Relaxed crystal structures

LiF (P63/mmc), relaxed in HSE06:
{"group": "P6_3/mmc", "cell": {"a": 2.791, "c": 4.805}, "sites": [["Li", "2a", 0, 0, 0], ["F", "2c", "1/3", "2/3", 0.25]]}

LiF (P-6m2), relaxed in HSE06:
{"group": "P-6m2", "cell": {"a": 2.805, "c": 14.254}, "sites": [["F", "1e", "2/3", "1/3", 0], ["F", "2g", 0, 0, 0.1657], ["F", "2h", "1/3", "2/3", 0.3315], ["F", "1b", 0, 0, 0.5], ["Li", "2h", "1/3", "2/3", 0.0845], ["Li", "2i", "2/3", "1/3", 0.247], ["Li", "2i", "2/3", "1/3", 0.4157]]}

LiF (P63/mmc), relaxed in HSE06:
{"group": "P6_3/mmc", "cell": {"a": 2.785, "c": 5.01}, "sites": [["F", "2a", 0, 0, 0], ["Li", "2c", "1/3", "2/3", 0.25]]}

LiF (R3m), relaxed in HSE06:
{"group": "R3m", "cell": {"a": 2.818, "c": 42.577}, "sites": [["F", "3a", 0, 0, 0], ["Li", "3a", 0, 0, 0.695], ["F", "3a", 0, 0, 0.3888], ["Li", "3a", 0, 0, 0.0827], ["F", "3a", 0, 0, 0.7766], ["Li", "3a", 0, 0, 0.4727], ["F", "3a", 0, 0, 0.8355], ["Li", "3a", 0, 0, 0.1961], ["F", "3a", 0, 0, 0.5567], ["Li", "3a", 0, 0, 0.9173], ["F", "3a", 0, 0, 0.2779], ["Li", "3a", 0, 0, 0.6384]]}
